Relaxed point defects in Li2SnHgZn2S6 (P-4)

Each is one defect in a periodic cell, named by the atoms that it adds and removes. Nearby atoms may have rearranged, and its site needn't be the most stable one. Unless it was free, the lattice is the bulk crystal's, which may come from another functional.

Li in place of one S atom (Hg8Li17S47Sn8Zn16, charge -1), relaxed in r2SCAN:
96
Lattice="11.2199 0 0 0 11.2199 0 0 0 16.5837" pbc="T T T"
Li 5.529 5.596 0.024
Li 2.704 8.398 0.047
Li 8.382 8.408 0.035
Li 0.003 0.089 0.131
S 9.428 4.274 1.105
S 6.897 1.344 1.411
S 1.288 6.926 1.433
S 6.888 7.022 1.417
S 9.866 9.771 1.424
S 4.14 9.851 1.446
S 1.207 1.642 1.559
S 4.145 4.165 1.575
Li 2.652 0.033 2.725
Sn 10.909 3.328 2.73
Li 8.43 5.734 2.712
Li 2.975 5.935 2.671
Sn 5.587 8.487 2.706
Li 8.429 11.207 2.681
Sn 5.707 2.809 2.788
Sn 11.143 8.323 2.791
Li 2.562 2.945 2.905
S 9.566 1.526 4.119
S 7.158 4.14 4.218
S 1.482 9.7 4.188
S 7.149 9.712 4.167
S 4.103 1.605 4.288
S 9.858 6.959 4.306
S 4.151 7.202 4.263
Hg 1.141 4.508 5.069
Hg 11.171 0.123 5.368
Hg 5.65 5.638 5.574
Zn 8.536 8.35 5.587
Hg 5.681 11.148 5.616
Zn 8.492 2.802 5.707
Zn 2.714 8.412 5.723
Zn 2.938 2.914 5.93
S 9.903 4.208 6.872
S 1.418 6.965 6.929
S 1.502 1.417 7.043
S 7.158 7.082 7.036
S 4.13 9.76 7.049
S 9.792 9.791 6.981
S 7.105 1.458 7.058
S 4.306 4.229 7.222
Zn 11.217 2.844 8.208
Zn 8.568 5.57 8.211
Zn 0.047 8.366 8.165
Zn 2.772 5.695 8.295
Zn 5.65 8.409 8.266
Zn 2.809 11.211 8.345
Zn 8.471 11.201 8.293
Zn 5.718 2.796 8.383
S 9.788 7.11 9.545
S 4.165 1.486 9.599
S 9.785 1.498 9.553
S 1.478 4.126 9.555
S 7.201 4.144 9.589
S 4.163 7.131 9.58
S 1.471 9.697 9.559
S 7.1 9.74 9.563
Zn 8.431 8.399 10.948
Zn 2.791 2.81 10.966
Zn 8.473 2.792 10.998
Hg 5.636 5.589 10.958
Hg 11.218 5.602 10.988
Zn 2.807 8.416 10.983
Hg 0.011 11.201 10.975
Hg 5.62 11.186 11.028
S 1.48 1.497 12.418
S 7.134 1.472 12.413
S 4.085 4.145 12.394
S 1.489 7.112 12.422
S 7.097 7.118 12.394
S 4.092 9.731 12.449
S 9.724 9.718 12.406
S 9.732 4.129 12.455
Li 5.562 2.774 13.781
Sn 2.772 0.008 13.917
Li 11.197 2.797 13.909
Sn 2.785 5.62 13.909
Sn 8.372 5.619 13.903
Li 0.002 8.438 13.877
Li 5.596 8.395 13.89
Sn 8.418 11.184 13.913
S 6.858 4.261 15.083
S 9.77 7.038 15.142
S 4.184 1.408 15.175
S 9.784 1.366 15.204
S 1.36 4.263 15.192
S 4.162 7.008 15.218
S 6.97 9.846 15.198
S 1.348 9.896 15.224
Li 8.203 2.737 16.447
Li 2.695 2.767 16.557
Li 11.06 5.606 16.569
Li 5.508 11.2 16.581

Li in place of one S atom (Hg8Li17S47Sn8Zn16, charge -3), loosely relaxed in r2SCAN:
96
Lattice="11.2199 0 0 0 11.2199 0 0 0 16.5837" pbc="T T T"
Li 2.819 8.491 0.032
Li 5.643 11.192 0.022
Li 2.804 2.754 0.062
Li 11.217 5.626 0.078
Li 8.461 8.43 0.064
Li 11.201 11.215 0.051
S 7.139 1.33 1.309
S 4.319 4.187 1.297
S 1.344 1.406 1.436
S 9.776 4.2 1.354
S 6.953 7.066 1.416
S 1.331 7.162 1.351
S 9.822 9.865 1.449
S 4.203 9.915 1.467
Li 2.881 5.739 2.472
Sn 5.727 2.754 2.573
Sn 11.125 2.799 2.705
Li 8.439 5.67 2.692
Sn 5.608 8.498 2.721
Sn 0.075 8.586 2.824
Li 2.722 0.04 2.887
Li 8.521 0.065 2.851
S 1.436 4.378 3.865
S 4.154 1.628 4.102
S 7.186 4.11 4.111
S 4.069 7.15 4.127
S 9.667 7.168 4.154
S 7.055 9.77 4.24
S 9.934 1.454 4.339
S 1.386 9.95 4.45
Zn 2.507 2.858 5.226
Hg 5.619 5.595 5.4
Hg 11.145 5.61 5.501
Hg 5.405 0.036 5.599
Zn 8.465 2.755 5.55
Zn 2.737 8.48 5.595
Zn 8.446 8.47 5.68
Hg 1.255 0.976 6.377
S 4.087 4.136 6.934
S 9.798 9.838 6.936
S 7.082 1.448 6.985
S 9.676 4.174 6.995
S 1.45 7.046 7.004
S 7.074 7.021 6.982
S 4.167 9.616 7.083
Li 2.597 2.433 7.927
Zn 11.157 2.614 8.005
Zn 5.609 2.801 8.219
Zn 11.097 8.4 8.188
Zn 2.392 10.815 8.152
Zn 8.427 11.145 8.23
Zn 2.793 5.595 8.265
Zn 8.357 5.573 8.283
Zn 5.635 8.306 8.272
S 4.12 1.476 9.523
S 1.435 4.025 9.481
S 9.673 1.469 9.556
S 7.04 4.092 9.576
S 4.134 7.028 9.6
S 9.696 7.038 9.554
S 7.067 9.68 9.558
S 1.339 9.456 9.74
Hg 11.191 0.013 10.907
Hg 5.585 11.175 10.949
Zn 2.816 2.793 10.959
Zn 8.366 2.754 10.98
Hg 0.018 5.582 10.962
Zn 8.412 8.388 10.965
Hg 5.59 5.547 11.055
Zn 2.808 8.279 11.063
S 7.063 1.439 12.441
S 1.497 1.464 12.391
S 9.699 4.083 12.401
S 7.104 7.077 12.426
S 4.095 9.697 12.424
S 9.711 9.701 12.414
S 4.082 4.068 12.477
S 1.505 7.005 12.512
Li 0.007 2.788 13.843
Li 5.603 2.763 13.897
Sn 8.429 5.586 13.907
Li 5.6 8.382 13.872
Li 11.21 8.393 13.875
Sn 2.784 11.202 13.9
Sn 8.403 11.173 13.904
Sn 2.792 5.546 14.006
S 9.846 1.343 15.135
S 4.206 1.336 15.196
S 6.994 4.223 15.175
S 4.206 6.984 15.219
S 9.831 6.965 15.196
S 1.374 9.837 15.182
S 7.005 9.786 15.191
S 1.365 4.168 15.264
Li 8.45 2.784 16.514
Li 5.654 5.64 16.58

Li in place of one S atom (Hg8Li17S47Sn8Zn16, charge -2, atomic moments summing to 0.5 μB), loosely relaxed in r2SCAN:
96
Lattice="11.2199 0 0 0 11.2199 0 0 0 16.5837" pbc="T T T"
Li 11.202 0.008 0.035
Li 2.788 2.755 0.034
Li 8.445 8.422 0.046
Li 2.8 8.454 0.025
Li 5.628 11.19 0.013
Li 11.196 5.608 0.075
S 4.277 4.183 1.317
S 7.072 1.324 1.38
S 1.361 1.395 1.428
S 9.79 4.176 1.391
S 6.963 7.032 1.405
S 1.324 7.114 1.371
S 4.201 9.879 1.442
S 9.818 9.865 1.424
Li 2.84 5.692 2.526
Sn 5.643 2.748 2.601
Sn 11.139 2.758 2.716
Li 8.419 5.628 2.709
Sn 5.609 8.468 2.692
Sn 0.054 8.559 2.765
Li 2.701 11.194 2.848
Li 8.532 0.058 2.862
S 1.45 4.302 3.944
S 4.083 1.58 4.136
S 7.121 4.058 4.119
S 4.083 7.11 4.112
S 9.675 7.184 4.128
S 7.074 9.746 4.207
S 9.965 1.435 4.376
S 1.352 9.852 4.376
Zn 2.615 2.944 5.396
Hg 5.661 5.636 5.414
Zn 8.464 2.739 5.547
Hg 11.161 5.64 5.478
Zn 2.736 8.443 5.55
Hg 5.472 0.038 5.562
Zn 8.473 8.493 5.671
Hg 1.189 1.019 6.589
S 9.601 4.256 6.943
S 9.821 9.857 6.935
S 7.085 1.444 6.997
S 4.085 4.137 6.961
S 7.1 7.041 6.985
S 1.453 7.051 7.005
S 4.242 9.554 6.991
Li 2.588 2.494 8.044
Zn 11.117 2.81 7.956
Zn 2.579 10.763 8.062
Zn 5.608 2.765 8.238
Zn 11.115 8.421 8.185
Zn 8.454 11.161 8.231
Zn 2.765 5.612 8.284
Zn 8.353 5.609 8.31
Zn 5.665 8.304 8.281
S 4.1 1.434 9.518
S 9.706 1.516 9.514
S 1.428 4.068 9.532
S 7.035 4.093 9.569
S 4.144 7.035 9.59
S 9.709 7.068 9.564
S 7.078 9.697 9.557
S 1.398 9.513 9.674
Hg 11.205 0.025 10.848
Zn 2.807 2.767 10.98
Zn 8.385 2.757 10.957
Hg 11.203 5.618 10.999
Zn 2.808 8.303 11.033
Zn 8.416 8.414 10.977
Hg 5.597 11.163 10.976
Hg 5.593 5.554 11.054
S 1.481 1.455 12.395
S 7.073 1.457 12.417
S 9.695 4.088 12.401
S 7.107 7.077 12.42
S 4.098 9.696 12.422
S 9.733 9.733 12.395
S 4.081 4.073 12.458
S 1.5 7.032 12.486
Li 5.6 2.766 13.882
Li 11.216 2.786 13.85
Sn 8.419 5.584 13.909
Li 5.602 8.383 13.873
Li 11.204 8.402 13.873
Sn 2.782 11.197 13.898
Sn 8.41 11.188 13.891
Sn 2.785 5.552 13.98
S 4.202 1.339 15.181
S 9.822 1.359 15.151
S 1.36 4.183 15.239
S 6.992 4.212 15.175
S 4.201 6.974 15.206
S 9.823 6.963 15.187
S 1.371 9.836 15.184
S 7.009 9.804 15.173
Li 8.417 2.773 16.568
Li 5.636 5.619 16.581

Li in place of one Sn atom (Hg8Li17S48Sn7Zn16, charge -3), relaxed in r2SCAN:
96
Lattice="11.2199 0 0 0 11.2199 0 0 0 16.5837" pbc="T T T"
Li 5.656 5.619 0.014
Li 8.428 8.376 0.039
Li 2.786 8.456 0.038
Li 5.558 11.212 0.016
Li 0.1 0.039 0.125
Li 2.782 2.717 0.115
Li 8.428 2.893 0.114
Li 11.108 5.584 0.121
S 9.772 4.243 1.345
S 1.451 1.362 1.354
S 6.94 1.36 1.389
S 4.278 4.248 1.389
S 1.391 7.027 1.415
S 7.002 6.989 1.449
S 9.825 9.804 1.416
S 4.216 9.837 1.451
Li 11.217 2.804 2.496
Li 2.723 0.071 2.679
Sn 5.608 2.803 2.669
Li 2.753 5.532 2.75
Li 8.497 5.531 2.673
Sn 5.608 8.412 2.682
Sn 11.218 8.416 2.7
Li 8.456 0.066 2.754
S 9.624 1.616 4.1
S 1.59 3.979 4.099
S 4.119 1.526 4.195
S 7.103 4.077 4.192
S 4.083 7.141 4.186
S 9.731 7.115 4.218
S 1.49 9.711 4.22
S 7.133 9.682 4.189
Hg 11.127 0.177 5.252
Hg 0.101 5.436 5.251
Hg 5.643 0.029 5.454
Hg 5.582 5.579 5.451
Zn 8.439 2.732 5.642
Zn 2.785 2.873 5.641
Zn 2.765 8.408 5.677
Zn 8.457 8.418 5.677
S 1.477 1.43 7.008
S 9.745 4.177 7.007
S 1.44 7.032 7.021
S 7.077 7.051 7.018
S 4.143 9.777 7.018
S 9.781 9.797 7.019
S 7.062 1.441 7.08
S 4.159 4.166 7.079
Zn 0 2.804 8.197
Zn -0.001 8.414 8.233
Zn 5.61 8.414 8.241
Zn 2.791 0.006 8.286
Zn 5.61 2.804 8.302
Zn 2.791 5.624 8.295
Zn 8.429 5.601 8.286
Zn 8.43 11.201 8.295
S 4.128 1.485 9.598
S 9.763 1.496 9.559
S 1.457 4.112 9.559
S 7.091 4.124 9.597
S 4.151 7.106 9.569
S 9.759 7.095 9.576
S 1.462 9.731 9.575
S 7.068 9.722 9.57
Hg 0.003 0.015 11.017
Zn 2.779 2.807 10.983
Zn 8.439 2.8 10.983
Hg 5.61 5.617 11.029
Hg 11.218 5.593 11.019
Zn 2.806 8.417 10.967
Zn 8.414 8.412 10.967
Hg 5.608 11.208 11.027
S 1.478 1.51 12.449
S 7.134 1.472 12.407
S 4.083 4.136 12.41
S 9.74 4.099 12.45
S 1.516 7.09 12.405
S 7.129 7.098 12.419
S 4.09 9.731 12.421
S 9.702 9.741 12.405
Li 5.609 2.803 13.781
Li -0.001 8.416 13.79
Sn 2.789 0.012 13.949
Sn 8.428 5.598 13.948
Li 5.609 8.414 13.851
Li -0.001 2.805 13.995
Sn 2.796 5.613 13.961
Sn 8.42 11.216 13.961
S 4.262 1.393 15.116
S 6.952 4.22 15.115
S 9.849 7.028 15.126
S 1.364 9.808 15.129
S 9.806 1.355 15.246
S 1.406 4.259 15.248
S 4.226 7.017 15.191
S 6.989 9.815 15.191

Hg in place of one S atom (Hg9Li16S47Sn8Zn16, charge +2), loosely relaxed in r2SCAN:
96
Lattice="11.2199 0 0 0 11.2199 0 0 0 16.5837" pbc="T T T"
Li 0.025 5.629 0.02
Li 5.574 5.633 0.028
Li 5.696 11.194 0.033
Li 8.328 8.281 0.147
Li 2.835 8.405 0.092
Hg 0.688 0.652 0.773
S 7.025 1.414 1.401
S 9.878 4.2 1.394
S 1.398 7.007 1.432
S 4.306 9.797 1.407
S 4.22 4.206 1.453
S 6.971 6.918 1.498
S 9.908 9.872 1.495
Sn 11.181 2.655 2.587
Sn 5.653 2.806 2.69
Sn 5.609 8.363 2.75
Li 8.342 -0.001 2.784
Li 2.784 5.58 2.762
Li 8.468 5.563 2.778
Sn 0.039 8.368 2.764
Li 3.078 10.993 2.949
S 1.482 3.949 4.076
S 4.135 1.508 4.169
S 9.683 1.487 4.179
S 7.114 4.1 4.206
S 4.078 7.104 4.216
S 9.75 7.105 4.224
S 1.486 9.739 4.218
S 7.108 9.679 4.208
Hg 0.07 5.498 5.502
Hg 5.639 0.004 5.585
Hg 11.175 0.043 5.613
Zn 2.807 2.781 5.643
Hg 5.611 5.605 5.58
Zn 8.417 2.809 5.671
Zn 2.804 8.42 5.692
Zn 8.423 8.412 5.686
S 1.485 1.463 7.043
S 4.107 4.143 7.027
S 9.75 4.158 7.033
S 1.468 7.041 7.014
S 7.092 7.071 7.047
S 4.134 9.776 7.047
S 7.092 1.466 7.056
S 9.728 9.773 7.065
Zn 2.806 0.008 8.323
Zn 0.006 2.816 8.282
Zn 5.602 2.814 8.282
Zn 2.807 5.615 8.324
Zn 8.422 5.621 8.321
Zn 0.001 8.406 8.264
Zn 5.615 8.418 8.285
Zn 8.409 0.018 8.353
S 4.117 1.518 9.582
S 9.755 1.523 9.59
S 1.469 4.133 9.583
S 7.07 4.146 9.566
S 4.146 7.114 9.583
S 9.751 7.124 9.58
S 1.48 9.719 9.563
S 7.076 9.739 9.602
Hg 0.026 0.009 10.95
Zn 2.809 2.852 10.999
Zn 8.419 2.865 10.969
Hg 11.197 5.601 10.988
Hg 5.647 5.654 11.025
Zn 2.806 8.414 10.982
Zn 8.449 8.447 11.001
Hg 5.511 11.164 10.963
S 1.475 1.539 12.44
S 7.024 1.556 12.357
S 4.126 4.153 12.438
S 1.506 7.104 12.421
S 7.112 7.176 12.448
S 9.7 4.172 12.461
S 4.05 9.746 12.509
S 9.751 9.792 12.459
Sn 8.335 0.121 13.792
Li 0.105 8.393 13.836
Sn 2.811 0.122 13.912
Li 11.187 2.845 13.892
Li 5.644 2.894 13.895
Sn 2.814 5.634 13.906
Sn 8.432 5.715 13.934
Li 5.627 8.463 13.955
S 9.834 1.326 15.201
S 4.3 1.375 15.222
S 1.404 4.241 15.195
S 7.038 4.32 15.213
S 4.181 7.027 15.215
S 9.876 7.103 15.236
S 7.157 9.866 15.218
S 1.411 10.089 15.457
Li 10.111 10.034 15.698
Li 3.086 3.038 16.35
Li 8.415 2.848 16.571

Hg in place of one S atom (Hg9Li16S47Sn8Zn16, charge +4), loosely relaxed in r2SCAN:
96
Lattice="11.2199 0 0 0 11.2199 0 0 0 16.5837" pbc="T T T"
Li 8.399 8.357 0.069
S 9.463 4.415 1.177
S 4.347 3.964 1.292
S 1.407 6.76 1.445
S 10.029 9.754 1.422
S 7.338 1.411 1.482
S 6.753 7.062 1.461
S 4.214 10.005 1.503
Li 3.906 6.333 1.605
Hg 1.478 4.276 1.686
S 0.955 1.845 1.76
Sn 9.774 2.315 2.131
Li 8.21 5.705 2.737
Li 2.654 0.101 2.761
Sn 5.746 2.768 2.797
Sn 0.029 8.278 2.796
Sn 5.553 8.567 2.823
Li 8.445 10.856 2.857
S 4.041 7.079 4.106
S 4.132 1.509 4.174
S 7.115 4.138 4.241
S 9.67 7.048 4.194
S 1.536 9.645 4.159
S 9.504 1.35 4.329
S 7.069 9.702 4.327
Hg 0.087 11.184 5.544
Hg 5.584 5.762 5.564
Zn 2.852 8.388 5.644
Zn 8.311 2.795 5.733
Zn 8.426 8.407 5.744
Hg 5.6 0.015 5.752
Zn 3.234 2.544 6.01
Hg 10.98 5.865 5.974
S 1.535 1.43 7.019
S 9.799 9.768 7.035
S 7.074 1.464 7.145
S 9.734 4.08 7.069
S 4.26 4.194 7.108
S 7.132 7.025 7.085
S 1.557 7.066 7.074
S 4.119 9.717 7.072
Zn 0.057 2.774 8.317
Zn 5.642 8.393 8.328
Zn 5.661 2.813 8.45
Zn 2.841 5.567 8.397
Zn 8.415 5.561 8.433
Zn 0.044 8.449 8.35
Zn 2.819 11.176 8.409
Zn 8.469 11.208 8.362
S 4.156 1.463 9.636
S 9.82 1.466 9.576
S 1.481 4.103 9.579
S 4.168 7.072 9.585
S 9.8 7.087 9.585
S 7.118 9.725 9.56
S 7.124 4.101 9.707
S 1.49 9.718 9.652
Zn 2.793 2.795 11
Zn 8.522 2.764 11.03
Hg 0.053 5.618 11.043
Zn 2.845 8.365 11.002
Zn 8.459 8.441 10.969
Hg 0.013 0.004 11.087
Hg 5.611 5.617 11.084
Hg 5.669 11.177 11.052
S 7.217 1.417 12.429
S 4.07 4.131 12.442
S 7.107 7.173 12.384
S 4.182 9.636 12.429
S 1.525 1.493 12.474
S 9.809 4.103 12.456
S 1.531 7.093 12.494
S 9.767 9.707 12.462
Li 5.601 2.707 13.666
Sn 8.422 5.651 13.776
Sn 2.875 11.161 13.823
Li 0.023 8.413 13.898
Li 11.213 2.745 13.957
Sn 2.833 5.615 13.952
Li 5.632 8.341 13.984
Sn 8.441 11.144 13.957
S 6.874 4.263 14.866
S 4.377 1.252 15.081
S 9.749 7.032 15.145
S 1.433 9.869 15.171
S 9.789 1.358 15.33
S 1.44 4.18 15.281
S 7.062 9.763 15.256
S 4.19 6.918 15.4
Li 8.221 2.955 16.17
Li 3.012 2.658 16.265
Li 11.092 5.637 16.343
Li 5.795 5.507 16.449
Li 0.107 0 16.522
Li 2.951 8.653 16.467
Li 5.683 11.131 16.54

Hg in place of one S atom (Hg9Li16S47Sn8Zn16, charge -2), relaxed in r2SCAN:
96
Lattice="11.2199 0 0 0 11.2199 0 0 0 16.5837" pbc="T T T"
Li 2.707 2.712 0.049
Li 11.082 5.606 0.021
Li 8.407 8.363 0.049
Li 2.68 8.49 0.028
Li 5.553 11.194 0.003
Li 11.177 0.006 0.126
S 4.535 4.05 1.024
S 9.519 4.261 1.175
S 6.989 1.22 1.447
S 1.181 1.518 1.447
S 1.362 6.939 1.398
S 6.906 7.045 1.478
S 9.869 9.684 1.465
S 4.165 9.873 1.451
Li 3.614 6.205 1.849
Li 2.672 0.16 2.712
Sn 5.67 2.743 2.658
Sn 11.148 3.284 2.707
Sn 5.667 8.593 2.745
Li 8.449 5.666 2.752
Sn 11.214 8.276 2.807
Li 8.526 11.182 2.76
Hg 2.65 4.276 3.425
S 9.601 1.568 4.15
S 4.143 7.234 4.131
S 4.088 1.598 4.227
S 7.093 4.078 4.168
S 1.5 9.711 4.181
S 9.904 6.914 4.337
S 7.212 9.715 4.257
Hg 11.154 0.108 5.352
Hg 5.557 5.606 5.439
Hg 5.558 0.009 5.474
Hg 0.643 4.608 5.562
Zn 8.552 8.28 5.63
Zn 8.377 2.749 5.695
Zn 2.748 8.413 5.682
Zn 2.735 3.048 5.862
S 1.475 1.402 7.046
S 1.453 7.044 6.997
S 7.075 7.043 7.007
S 4.136 9.75 7.031
S 9.778 9.771 6.995
S 7.038 1.398 7.073
S 9.611 4.119 7.091
S 4.259 4.22 7.172
Zn 11.161 2.792 8.223
Zn 0.025 8.394 8.201
Zn 5.617 8.396 8.241
Zn 5.654 2.776 8.349
Zn 8.372 5.595 8.325
Zn 2.793 5.686 8.296
Zn 2.793 11.185 8.316
Zn 8.421 11.17 8.283
S 1.462 4.105 9.53
S 9.741 1.444 9.576
S 4.12 1.474 9.603
S 4.157 7.119 9.602
S 9.747 7.101 9.557
S 1.46 9.699 9.593
S 7.069 9.705 9.566
S 7.078 4.101 9.668
Hg 0.016 5.61 10.949
Zn 2.754 2.804 10.972
Zn 8.435 2.755 11.001
Hg 5.574 5.59 11.04
Zn 2.806 8.41 10.993
Zn 8.406 8.392 10.96
Hg 5.599 11.184 11
Hg 11.212 11.196 11.005
S 7.102 1.441 12.431
S 1.473 1.482 12.436
S 4.043 4.119 12.447
S 9.779 4.081 12.4
S 1.501 7.084 12.437
S 7.107 7.094 12.42
S 9.696 9.701 12.416
S 4.1 9.708 12.455
Li 5.553 2.763 13.82
Li 11.212 8.413 13.841
Li 11.194 2.763 13.935
Sn 8.46 5.58 13.854
Li 5.584 8.363 13.911
Sn 2.774 11.204 13.92
Sn 8.391 11.161 13.931
Sn 2.757 5.591 13.972
S 6.98 4.21 15.029
S 9.806 7.014 15.128
S 9.775 1.323 15.207
S 4.182 1.366 15.176
S 1.344 4.224 15.238
S 6.971 9.792 15.211
S 1.32 9.863 15.177
S 4.149 6.986 15.286
Li 5.823 5.662 16.441
Li 8.266 2.709 16.545

Hg in place of one S atom (Hg9Li16S47Sn8Zn16, charge -4), relaxed in r2SCAN:
96
Lattice="11.2199 0 0 0 11.2199 0 0 0 16.5837" pbc="T T T"
Li 2.754 2.797 0.038
Li 11.152 5.682 0.007
Li 11.179 0.052 0.124
Li 8.423 8.435 0.06
Li 2.724 8.532 0.083
S 4.586 4.064 0.874
S 7.294 1.237 1.05
S 9.657 4.347 1.184
S 1.225 1.571 1.396
S 1.383 6.989 1.395
S 6.914 7.141 1.461
S 9.903 9.713 1.456
S 4.193 9.986 1.452
Li 3.439 5.919 2.01
Sn 5.699 2.426 2.513
Li 8.531 0.049 2.653
Li 2.561 0.109 2.719
Sn 0.041 3.33 2.735
Li 8.44 5.699 2.714
Sn 11.168 8.248 2.826
Sn 5.625 8.628 2.755
Hg 3.092 3.906 3.586
S 9.664 1.585 4.148
S 7.259 4.116 4.09
S 4.129 7.258 4.146
S 1.428 9.657 4.194
S 7.15 9.83 4.249
S 9.815 6.93 4.325
S 3.335 1.115 4.736
Hg 5.516 5.395 5.198
Hg 0.011 0.177 5.395
Hg 5.487 0.217 5.37
Zn 8.428 2.858 5.639
Hg 0.837 4.445 5.554
Zn 8.46 8.313 5.602
Zn 2.753 8.442 5.71
Zn 2.677 2.741 6.189
S 7.063 1.441 7.023
S 1.43 7.021 6.964
S 7.002 7.013 6.953
S 9.742 9.76 6.982
S 9.672 4.165 7.106
S 4.144 9.729 7.087
S 4.236 4.185 7.181
S 1.242 1.299 7.407
Zn 8.343 5.621 8.247
Zn 5.601 8.352 8.227
Zn 11.212 8.367 8.158
Zn 8.391 11.168 8.246
Zn 5.676 2.785 8.329
Zn 2.758 5.662 8.273
Zn 11.026 2.83 8.396
Zn 2.795 11.097 8.38
S 9.716 7.108 9.537
S 4.141 1.469 9.601
S 1.454 4.12 9.593
S 4.138 7.077 9.611
S 1.421 9.622 9.629
S 7.049 9.705 9.558
S 9.613 1.435 9.675
S 7.081 4.12 9.657
Hg 11.206 5.657 10.94
Zn 8.406 8.416 10.943
Zn 2.801 2.808 10.977
Hg 5.565 5.571 11.037
Zn 2.799 8.363 10.999
Hg 5.628 11.204 11.007
Hg 11.216 11.203 10.964
Zn 8.361 2.799 11.074
S 1.501 1.468 12.4
S 9.762 4.124 12.404
S 1.486 7.083 12.449
S 7.112 7.101 12.381
S 4.087 9.713 12.416
S 9.686 9.724 12.398
S 7.043 1.49 12.505
S 4.07 4.112 12.488
Li 0.034 2.809 13.827
Li 5.593 8.383 13.806
Li 11.213 8.456 13.82
Sn 8.472 5.648 13.871
Sn 2.777 11.191 13.923
Sn 8.401 11.191 13.931
Li 5.557 2.824 13.976
Sn 2.777 5.618 13.981
S 9.893 1.344 15.079
S 7.005 4.324 15.09
S 9.834 7.08 15.127
S 6.99 9.753 15.126
S 4.17 1.341 15.193
S 1.332 4.252 15.2
S 4.155 7.087 15.199
S 1.321 9.856 15.184
Li 8.465 2.838 16.451
Li 5.749 5.774 16.468
Li 5.674 11.191 16.546

Hg in place of one S atom (Hg9Li16S47Sn8Zn16, charge +1, atomic moments summing to 0.7 μB), loosely relaxed in r2SCAN:
96
Lattice="11.2199 0 0 0 11.2199 0 0 0 16.5837" pbc="T T T"
Li 8.471 2.8 0.037
Li 5.597 5.586 0.039
Li 11.21 5.624 0.04
Li 2.856 8.363 0.043
Li 5.633 11.207 0.023
Li 8.352 8.375 0.119
Hg 1.121 0.708 0.755
S 6.983 1.403 1.404
S 4.183 4.198 1.441
S 9.889 4.188 1.426
S 1.384 7.015 1.425
S 4.256 9.809 1.408
S 6.974 6.96 1.467
S 9.894 9.895 1.483
Sn 0.053 2.72 2.686
Sn 5.618 2.809 2.689
Li 8.455 5.568 2.745
Sn 0.023 8.403 2.727
Sn 5.612 8.401 2.724
Li 8.372 0.036 2.777
Li 2.79 5.621 2.773
Li 2.982 11.073 2.893
S 4.088 1.542 4.185
S 9.637 1.528 4.221
S 1.524 4.128 4.219
S 7.097 4.101 4.196
S 4.087 7.142 4.21
S 9.717 7.138 4.196
S 1.471 9.742 4.224
S 7.103 9.714 4.2
Hg 0.002 5.6 5.546
Hg 5.6 5.619 5.548
Hg 5.607 0.026 5.554
Hg 11.142 0.069 5.568
Zn 8.391 2.818 5.695
Zn 2.8 2.852 5.686
Zn 2.795 8.432 5.689
Zn 8.414 8.426 5.674
S 1.482 1.463 7.04
S 7.091 7.072 7.039
S 4.132 9.783 7.047
S 7.068 1.462 7.069
S 4.14 4.172 7.062
S 9.73 4.171 7.053
S 1.475 7.077 7.055
S 9.734 9.772 7.06
Zn 2.8 0.01 8.325
Zn 8.412 0.013 8.342
Zn 0.002 2.811 8.276
Zn 5.609 2.824 8.304
Zn 2.805 5.622 8.339
Zn 8.413 5.628 8.338
Zn 5.612 8.419 8.276
Zn 11.218 8.421 8.288
S 4.123 1.513 9.582
S 9.742 1.523 9.589
S 1.467 4.121 9.583
S 7.07 4.15 9.594
S 4.154 7.11 9.58
S 9.752 7.116 9.594
S 1.465 9.741 9.583
S 7.082 9.729 9.587
Hg 11.199 0.003 10.987
Zn 2.803 2.821 11.001
Zn 8.42 2.859 10.992
Hg 11.191 5.581 11.005
Zn 2.806 8.417 10.966
Zn 8.419 8.421 11.002
Hg 5.577 11.207 10.96
Hg 5.613 5.636 11.051
S 1.481 1.5 12.43
S 7.046 1.551 12.388
S 4.114 4.12 12.444
S 1.522 7.077 12.394
S 4.117 9.723 12.425
S 9.705 9.766 12.446
S 9.708 4.146 12.478
S 7.111 7.132 12.457
Sn 8.324 0.073 13.838
Li 0.044 8.334 13.773
Sn 2.812 0.016 13.854
Li 11.199 2.802 13.899
Li 5.622 2.857 13.912
Sn 2.806 5.615 13.915
Li 5.614 8.432 13.922
Sn 8.42 5.668 13.962
S 4.238 1.337 15.177
S 9.847 1.28 15.191
S 1.379 4.243 15.198
S 7.053 4.244 15.236
S 4.228 6.967 15.203
S 9.846 7.075 15.228
S 1.464 9.787 15.171
S 7.055 9.859 15.21
Li 10.444 10.242 15.802
Li 2.996 2.951 16.386
